Relaxed structures: amorphous Hf82Sc18 oxide

A learned potential made each cell by melting and quenching, and DFT then relaxed it at 0 K.

A cell of the glass, with its volume free (Hf28O65Sc6), relaxed in r2SCAN+rVV10:
99
Lattice="10.8203 0 0 0 10.8203 0 0 0 10.8203" pbc="T T T"
Sc 1.584 2.346 0.054
O 10.507 2.894 0.356
Sc 5.732 3.175 0.401
Hf 8.542 2.183 0.63
O 4.16 10.182 0.553
O 0.19 8.926 0.818
Hf 1.863 10.063 0.751
O 9.245 0.382 1.02
O 7.49 4.212 0.999
Hf 4.104 7.911 0.973
O 6.622 1.46 1.113
Hf 7.271 6.1 1.141
O 9.151 7.114 1.082
O 7.024 9.192 1.063
O 2.769 6.334 1.195
Hf 9.056 9.307 1.351
Sc 0.888 7.066 1.495
O 2.003 3.591 1.65
O 1.876 0.963 1.829
O 5.297 6.26 1.886
Sc 5.814 10.686 1.995
O 4.563 3.35 2.088
O 2.373 8.667 2.185
Sc 0.031 3.704 2.278
O 9.042 2.725 2.539
Hf 3.482 4.985 2.473
O 10.69 5.631 2.646
O 4.861 8.699 2.747
Hf 3.093 2.075 3.014
O 7.605 6.595 3.109
O 4.652 0.905 3.282
O 9.153 8.795 3.379
O 7.041 0.094 3.691
Hf 9.512 6.662 3.893
Hf 5.796 7.257 3.857
O 2.727 3.863 4.022
O 3.256 6.367 3.956
O 0.656 7.625 4.151
Hf 2.678 8.34 4.152
O 0.059 3.196 4.295
Hf 8.87 2.68 4.494
O 6.804 2.792 4.481
O 8.66 4.771 4.815
O 5.473 5.491 4.885
Hf 8.249 9.86 4.905
Hf 5.783 1.067 5.024
O 2.696 1.571 4.956
O 6.938 8.355 5.136
O 1.729 9.739 5.192
O 9.396 0.862 5.285
O 4.439 8.004 5.251
Hf 1.559 3.182 5.647
O 4.453 10.585 5.76
O 9.791 6.755 5.904
Hf 6.533 4.157 6.019
Hf 3.804 6.011 6.104
Hf 0.417 8.187 6.221
O 2.239 7.317 6.329
O 6.997 0.007 6.371
O 9.595 9.361 6.361
Hf 2.652 0.206 6.582
O 8.356 3.096 6.725
O 2.922 4.217 6.676
Sc 5.508 9.037 6.668
O 1.003 1.577 6.803
O 5.803 2.394 6.82
Hf 9.287 5.006 6.844
O 0.382 4.379 6.974
Hf 10.342 0.286 7.074
O 5.082 4.859 7.349
O 7.387 5.585 7.272
O 4.518 7.32 7.596
O 1.113 9.792 7.572
O 3.533 1.619 7.886
Hf 7.316 1.555 8.039
O 6.812 8.23 8.039
O 3.694 9.749 8.062
O 0.495 7.372 8.28
O 9.101 0.807 8.435
Hf 2.59 7.985 8.435
Hf 3.836 3.622 8.54
Hf 5.985 6.271 8.649
O 2.779 5.963 8.702
Hf 0.94 5.208 8.832
O 9.649 5.412 8.779
O 6.122 0.07 9.111
O 1.952 3.556 9.334
Hf 4.049 0.413 9.498
O 7.368 2.576 9.708
O 5.207 4.704 9.833
Hf 6.878 9.108 9.781
Hf 9.63 7.118 9.864
O 2.01 0.497 10.012
O 7.589 6.605 9.995
O 8.874 9.017 9.968
O 4.172 2.296 10.226
O 5.325 7.738 10.211
O 2.549 8.44 10.376
O 0.443 6.121 10.621

A cell of the glass, with its volume free (Hf28O65Sc6), relaxed in r2SCAN+rVV10:
99
Lattice="10.6426 0 0 0 10.6426 0 0 0 10.6426" pbc="T T T"
Hf 0.775 9.009 0.305
Hf 6.209 2.04 0.393
Hf 0.204 3.359 0.489
O 4.888 3.697 0.481
Hf 8.426 6.229 0.496
Hf 3.753 7.586 0.519
O 2.277 2.585 0.636
O 7.695 8.197 0.66
O 2.929 9.58 0.768
O 7.929 0.825 1.043
O 1.78 7.346 1.106
O 4.601 1.034 1.188
O 9.375 4.557 1.196
O 6.574 6.076 1.403
O 5.206 8.696 1.576
O 0.066 1.852 1.926
O 6.774 3.081 2.021
O 3.927 6.197 1.99
O 10.528 9.447 2.054
Sc 5.342 4.744 2.18
Hf 9.336 0.429 2.445
O 0.934 4.325 2.391
O 8.756 6.842 2.547
Sc 2.027 6.055 2.612
Hf 6.802 7.929 2.582
Hf 4.269 10.225 2.609
Hf 1.849 2.494 2.949
O 2.477 0.581 2.984
O 8.066 9.467 3.068
O 3.357 3.731 3.347
Sc 9.732 5.139 3.264
Sc 9.674 8.255 3.646
O 2.999 8.855 3.617
O 5.548 1.099 3.65
O 0.435 6.797 3.79
O 8.779 1.614 3.944
Hf 7.025 2.72 3.954
O 5.9 6.744 4
O 5.451 9.19 4.072
O 8.114 4.457 4.206
O 5.689 4.179 4.393
O 2.841 6.17 4.533
O 10.28 10.18 4.55
Hf 1.751 10.222 4.707
O 1.262 1.971 4.862
Hf 4.24 7.67 4.862
O 10.562 4.706 5.107
Hf 3.804 4.342 5.23
O 8.453 7.249 5.155
Hf 5.668 0.131 5.383
O 3.545 0.102 5.54
Hf 6.971 5.682 5.493
O 1.751 8.357 5.682
Hf 8.819 0.534 5.765
O 7.023 1.671 5.782
Hf 1.08 6.295 5.761
O 7.381 9.727 5.951
O 4.836 5.916 6.089
O 4.163 2.654 6.246
O 2.109 4.48 6.322
Hf 0.53 3.263 6.368
O 4.451 8.493 6.768
O 7.273 4.101 6.908
O 9.572 2.021 6.993
Hf 8.464 8.149 6.994
O 1.467 10.52 7.019
O 6.925 6.834 7.238
O 10.286 7.158 7.22
O 5.321 0.674 7.346
Hf 3.153 1.212 7.281
O 9.54 10.054 7.298
O 2.256 6.637 7.533
Sc 5.794 2.793 7.583
Hf 2.456 8.723 7.556
O 10.389 4.595 7.821
O 1.495 2.222 7.913
Sc 4.875 6.341 8.123
O 4.711 4.37 8.297
Hf 8.611 3.723 8.41
Hf 5.508 9.609 8.431
Hf 10.624 0.716 8.499
O 7.419 9.005 8.588
O 3.435 10.255 8.667
Hf 0.601 6.309 8.902
O 3.945 2.079 9.102
O 7.021 2.605 9.23
O 1.506 8.237 9.216
O 8.196 5.318 9.411
O 4.763 8.045 9.384
O 9.86 2.409 9.623
Hf 3.39 4.015 9.855
O 3.651 5.981 9.901
O 9.755 9.989 9.902
O 6.064 0.116 9.963
O 1.315 4.676 9.994
O 1.221 0.308 10.068
O 10.131 7.187 10.356
Hf 7.869 9.845 10.369
Hf 3.099 0.79 10.474

A cell of the glass, with its volume free (Hf28O65Sc6), relaxed in r2SCAN+rVV10:
99
Lattice="10.6121 0 0 0 10.6121 0 0 0 10.6121" pbc="T T T"
O 2.466 5.86 0.019
O 8.136 6.051 0.091
O 0.477 7.79 0.099
Hf 4.293 4.279 0.305
O 5.863 2.989 0.514
O 2.568 3.475 0.6
Hf 9.114 7.813 0.663
O 5.986 10.577 0.787
O 7.082 8.301 0.9
Hf 1.935 1.648 1.043
Hf 9.252 4.701 1.262
O 3.353 7.766 1.405
O 3.065 0.012 1.549
O 0.001 1.472 1.548
Sc 6.077 6.553 1.478
Hf 1.457 6.673 1.627
O 0.573 4.632 1.876
O 9.152 9.396 1.947
O 4.877 4.799 2.175
O 7.507 5.402 2.318
O 9.886 6.698 2.258
Hf 7.048 9.908 2.392
O 8.705 3.261 2.482
Hf 6.546 3.149 2.629
O 7.479 1.191 2.7
O 1.213 8.381 2.82
O 2.415 2.253 2.893
Hf 3.103 9.171 2.983
O 5.199 9.354 3.066
O 2.419 5.749 3.203
O 5.077 2.095 3.349
Sc 9.381 1.528 3.395
Hf 1.41 3.908 3.533
O 7.724 8.135 3.583
O 5.714 6.679 3.651
Hf 9.949 8.416 3.68
Hf 7.652 6.141 4.244
O 9.9 10.268 4.337
O 0.382 2.341 4.416
O 6.794 4.246 4.447
Hf 4.039 5.681 4.353
O 2.692 10.533 4.479
Hf 3.622 1.752 4.618
O 3.743 7.813 4.616
O 3.156 3.797 4.754
Hf 5.767 8.516 4.847
O 0.242 4.799 5.005
O 6.885 10.15 5.1
O 8.501 2.38 5.21
O 9.357 7.034 5.251
O 1.085 8.162 5.49
O 5.332 1.946 5.94
O 6.828 7.099 5.913
Sc 0.494 10.295 5.913
O 2.675 6.038 5.992
Hf 10.164 3.088 6.103
Hf 6.907 3.279 6.276
O 5.08 4.839 6.316
Hf 0.597 6.296 6.356
O 4.645 9.48 6.357
Hf 2.951 8.258 6.531
O 2.794 2.067 6.733
Hf 6.115 0.256 6.807
Sc 3.072 4.089 6.858
O 8.688 4.279 6.945
O 0.134 1.41 7.045
Hf 8.388 7.87 7.149
O 9.958 9.188 7.165
O 1.062 4.369 7.45
O 1.933 9.938 7.365
O 7.394 1.713 7.545
O 7.1 9.314 7.731
O 4.242 7.244 7.842
O 9.811 6.545 7.861
Hf 5.474 5.708 8.106
O 1.73 7.345 8.078
Hf 1.785 1.185 8.281
O 7.284 6.56 8.342
O 6.624 3.987 8.45
O 3.76 4.405 8.766
O 5.568 0.54 8.945
Hf 8.635 5.098 8.868
Hf 0.483 8.814 8.906
O 8.902 8.609 9.44
Hf 6.864 2.156 9.499
Sc 1.456 4.414 9.54
O 0.438 0.073 9.564
O 0.829 2.503 9.621
O 2.596 9.226 9.73
Hf 6.966 9.508 9.739
O 3.114 1.336 9.834
Hf 3.428 7.455 9.767
O 5.099 8.665 9.839
O 8.07 0.614 10.005
O 10.317 5.078 10.056
O 8.568 3.263 10.156
Sc 9.824 1.482 10.33
O 5.16 6.046 10.267
Hf 4.185 10.376 10.443

A cell of the glass, with its volume free (Hf28O65Sc6), relaxed in r2SCAN+rVV10:
99
Lattice="10.8301 0 0 0 10.8301 0 0 0 10.8301" pbc="T T T"
O 3.644 4.748 0.149
Hf 7.799 9.67 0.052
O 6.68 0.573 0.39
Hf 1.604 4.366 0.438
O 2.035 2.235 0.614
O 6.031 5.567 0.599
O 10.59 3.621 0.706
O 0.634 6.188 0.725
Sc 9.764 1.746 0.959
Hf 7.576 4.236 1.038
Hf 9.536 6.979 0.985
O 9.419 10.522 1.029
O 3.017 7.804 1.361
O 1.693 10.457 1.373
O 7.983 8.267 1.599
O 5.285 8.925 1.654
Hf 5.688 1.764 1.753
O 4.069 0.559 2.036
O 8.186 2.449 2.105
Hf 4.503 4.97 2.051
O 8.76 5.437 2.191
O 2.281 4.932 2.253
O 10.771 8.058 2.267
O 6.089 3.741 2.424
Hf 2.214 1.523 2.495
Sc 10.716 10.067 2.528
Hf 1.544 6.818 2.561
Hf 3.438 9.473 2.646
O 10.639 1.32 2.7
O 3.819 2.946 2.781
O 5.903 6.383 3.149
Sc 6.666 8.186 3.066
O 6.635 0.829 3.28
Hf 8.712 1.45 3.798
O 2.062 10.714 3.806
O 2.558 8.024 3.934
O 3.823 5.471 4.023
O 0.414 5.856 4.03
O 1.585 2.452 4.167
Hf 9.242 5.282 4.17
O 9.44 10.303 4.161
O 8.558 7.158 4.321
O 4.67 9.494 4.276
O 9.26 3.149 4.593
Hf 3.062 3.706 4.685
O 7.084 9.166 4.92
Hf 6.149 0.057 5.048
Hf 5.682 5.525 4.953
O 4.996 3.695 5.416
O 7.505 4.859 5.374
Hf 8.992 8.745 5.487
Sc 1.657 0.91 5.561
O 0.087 8.031 5.584
O 7.673 1.373 5.661
Hf 3.574 8.397 5.744
O 9.982 4.945 6.058
Hf 0.72 6.102 6.084
O 4.804 0.698 6.237
O 3.015 2.242 6.218
O 5.081 6.925 6.194
O 2.017 4.567 6.269
Hf 8.438 3.451 6.547
O 2.342 9.959 6.582
O 2.262 7.351 6.847
O 9.998 9.908 6.93
O 0.539 1.731 7.089
Sc 5.044 2.537 7.08
O 7.925 7.905 7.278
O 4.789 9.129 7.255
Hf 0.812 8.745 7.432
Hf 2.092 3.113 7.82
O 6.732 3.247 7.838
O 10.705 6.965 7.937
Hf 5.977 7.681 7.986
Sc 3.954 10.75 8.047
O 9.006 4.697 8.109
O 8.995 2.243 8.158
Hf 10.073 0.54 8.291
O 3.965 3.828 8.31
O 5.394 1.096 8.636
O 6.757 5.949 8.696
Hf 8.805 6.622 8.655
O 2.661 1.387 8.784
O 0.711 10.026 9.042
O 8.305 0.013 9.229
O 1.051 4.177 9.208
O 4.447 6.862 9.311
Hf 7.076 1.739 9.368
Hf 9.907 3.678 9.542
Hf 5.185 4.865 9.62
O 6.231 8.765 9.771
O 3.403 9.853 9.927
O 10.803 1.508 9.955
O 9.078 8.052 10.121
Hf 1.79 0.43 10.314
O 8.388 2.835 10.548
O 8.937 5.447 10.461
O 5.94 3.066 10.684
Hf 4.412 8.328 10.703

A cell of the glass, with its volume free (Hf28O65Sc6), relaxed in r2SCAN+rVV10:
99
Lattice="10.7507 0 0 0 10.7507 0 0 0 10.7507" pbc="T T T"
O 0.674 6.938 0.021
O 3.923 6.207 0.128
Sc 1.954 5.46 0.258
Hf 7.624 9.371 0.44
O 0.156 4.291 0.526
O 3.478 0.871 0.739
O 3.039 3.701 0.683
Hf 4.663 8.033 0.656
O 9.024 1.487 0.895
O 6.46 0.119 1.144
O 1.023 1.724 1.133
O 1.034 9.625 1.351
O 6.762 7.941 1.471
Hf 4.686 4.679 1.587
Hf 10.634 7.961 1.589
O 5.03 2.447 1.727
Hf 10.42 0.318 1.843
Hf 7.376 2.404 1.825
O 9.18 9.459 1.786
O 9.47 6.213 1.862
O 6.639 4.355 1.953
Hf 2.654 2.439 2.216
Hf 7.442 6.201 2.164
O 1.465 5.914 2.326
O 5.142 6.467 2.382
O 4.428 9.124 2.352
Hf 5.024 0.33 2.648
O 8.928 3.471 2.619
Hf 10.601 4.481 2.755
O 3.659 4.093 3.287
O 6.718 1.424 3.406
O 3.185 1.02 3.535
O 1.112 2.95 3.488
O 0.253 8.191 3.591
O 0.009 0.254 3.762
O 7.275 7.087 3.956
Hf 5.399 8 3.957
Sc 1.559 6.76 4.183
O 5.743 10.028 4.253
O 10.517 5.551 4.414
O 3.611 7.02 4.488
Hf 1.352 1.301 4.87
Hf 3.885 5.098 5.037
O 5.89 5.15 5.147
O 8.647 10.14 5.118
Hf 7.1 0.541 5.259
Hf 10.388 9.225 5.287
O 8.005 2.343 5.628
O 1.976 5.156 5.73
O 1.486 10.227 5.778
O 5.752 7.9 5.941
O 5.393 1.885 6.045
Sc 7.364 6.62 6.044
O 1.084 7.611 6.106
O 9.234 7.603 6.113
O 10.679 1.731 6.247
O 2.596 2.053 6.334
Sc 6.438 3.613 6.256
Hf 10.516 5.975 6.41
O 8.529 4.907 6.454
O 4.126 9.889 6.815
O 4.056 4.465 7.011
Hf 9.276 3.022 7.062
Sc 2.404 8.921 7.134
O 0.162 4.195 7.219
O 6.751 10.6 7.215
Hf 4.11 1.088 7.325
O 10.407 9.553 7.446
Hf 2.105 3.699 7.543
Hf 5.632 8.798 7.783
O 7.354 7.754 7.86
Sc 0.405 0.59 7.981
O 7.231 2.855 7.967
O 6.239 5.349 8.021
O 3.993 7.514 8.052
O 10.039 6.526 8.43
Hf 9.129 8.356 8.393
O 9.306 1.557 8.548
O 2.26 10.53 8.48
O 3.584 2.549 8.714
Hf 4.297 5.648 8.704
Hf 7.318 0.966 8.837
O 1.04 2.461 8.86
O 2.346 5.129 8.974
O 5.255 0.718 9.088
O 9.189 3.978 9.397
O 8.208 10.028 9.38
Hf 7.107 4.284 9.461
O 5.871 8.691 9.928
O 0.144 0.273 10.066
O 5.193 4.25 10.19
Hf 10.438 2.42 10.28
Hf 9.704 5.834 10.314
Hf 4.649 2.188 10.377
O 6.837 2.378 10.445
O 9.144 7.929 10.467
O 3.095 8.831 10.567
Hf 2.086 10.487 10.554
O 7.705 5.717 10.741

A cell of the glass, with its volume free (Hf28O65Sc6), relaxed in r2SCAN+rVV10:
99
Lattice="10.7666 0 0 0 10.7666 0 0 0 10.7666" pbc="T T T"
O 3.384 9.64 0.046
O 10.529 9.903 0.043
Hf 10.045 4.664 0.149
Sc 5.129 8.424 0.16
O 0.833 3.066 0.53
O 9.347 6.673 0.538
O 3.78 6.925 0.629
O 1.188 7.914 0.592
O 3.79 1.564 0.714
O 9.203 2.855 0.671
O 7.377 4.66 1.309
O 5.785 9.988 1.323
O 6.871 7.402 1.445
Hf 2.864 3.357 1.505
O 4.649 4.606 1.47
O 6.478 2.058 1.551
Hf 10.497 8.761 1.785
O 10.283 0.881 1.889
Sc 8.187 0.732 2.076
O 10.132 4.886 2.132
Hf 4.831 0.768 2.24
O 2.127 5.062 2.341
O 8.582 9.49 2.331
Hf 8.371 6.2 2.407
Hf 10.46 2.858 2.5
Sc 3.834 6.292 2.598
Hf 6.251 3.79 2.691
O 1.653 2.27 2.802
Hf 6.701 8.79 2.887
O 4.343 2.68 3.046
O 10.141 7.174 3.111
O 0.953 9.564 3.064
O 8.625 2.36 3.224
O 3.411 10.664 3.308
O 4.794 8.117 3.362
O 6.511 0.062 3.623
O 2.37 7.229 3.714
O 7.741 4.853 3.829
Hf 0.825 5.898 3.786
Hf 1.429 0.537 3.852
O 5.153 5.18 3.997
O 7.452 7.323 4.052
O 10.717 4.018 4.247
Hf 3.239 8.863 4.497
O 6.37 2.737 4.608
O 0.069 1.497 5.019
Sc 8.502 3.275 4.985
Hf 4.346 3.364 5.039
O 2.704 4.585 4.958
O 2.74 2.048 5.166
Hf 6.534 5.98 5.35
Hf 6.448 0.714 5.539
O 2.011 10.228 5.516
Hf 1.173 3.316 5.714
O 4.646 10.1 5.716
O 0.954 6.033 5.822
O 8.278 1.393 5.954
O 3.554 7.742 6.221
O 4.947 1.789 6.429
O 7.647 4.684 6.372
O 9.985 3.448 6.567
O 4.824 4.591 6.636
O 6.177 7.401 6.645
Hf 3.064 0.728 6.739
Hf 2.78 5.877 6.705
Hf 9.973 1.443 7.128
O 6.754 10.22 7.123
O 1.26 1.638 7.266
Hf 5.071 8.868 7.296
O 1.958 4.088 7.446
Hf 8.918 4.541 7.911
Sc 5.575 3.017 8.001
O 8.764 6.495 8.133
O 3.3 10.117 8.167
O 7.642 2.84 8.324
O 9.409 0.17 8.504
O 3.552 2.049 8.521
O 3.403 6.102 8.673
O 1.472 7.986 8.716
O 10.317 2.625 8.957
Hf 1.661 2.974 9.114
Hf 7.462 10.533 9.07
O 5.475 9.554 9.243
O 0.489 5.089 9.426
O 5.994 1.309 9.463
O 5.922 6.838 9.733
Hf 4.139 0.487 9.75
O 1.503 0.86 9.834
O 5.719 3.896 9.755
O 8.331 4.688 9.848
Hf 7.933 6.949 9.841
Sc 1.794 6.549 9.947
O 7.942 8.872 9.898
Hf 1.56 9.464 9.962
Hf 4.562 5.414 10.229
O 2.899 4.129 10.333
Hf 10.298 1.148 10.537
Hf 7.332 2.865 10.491
O 8.19 0.835 10.713
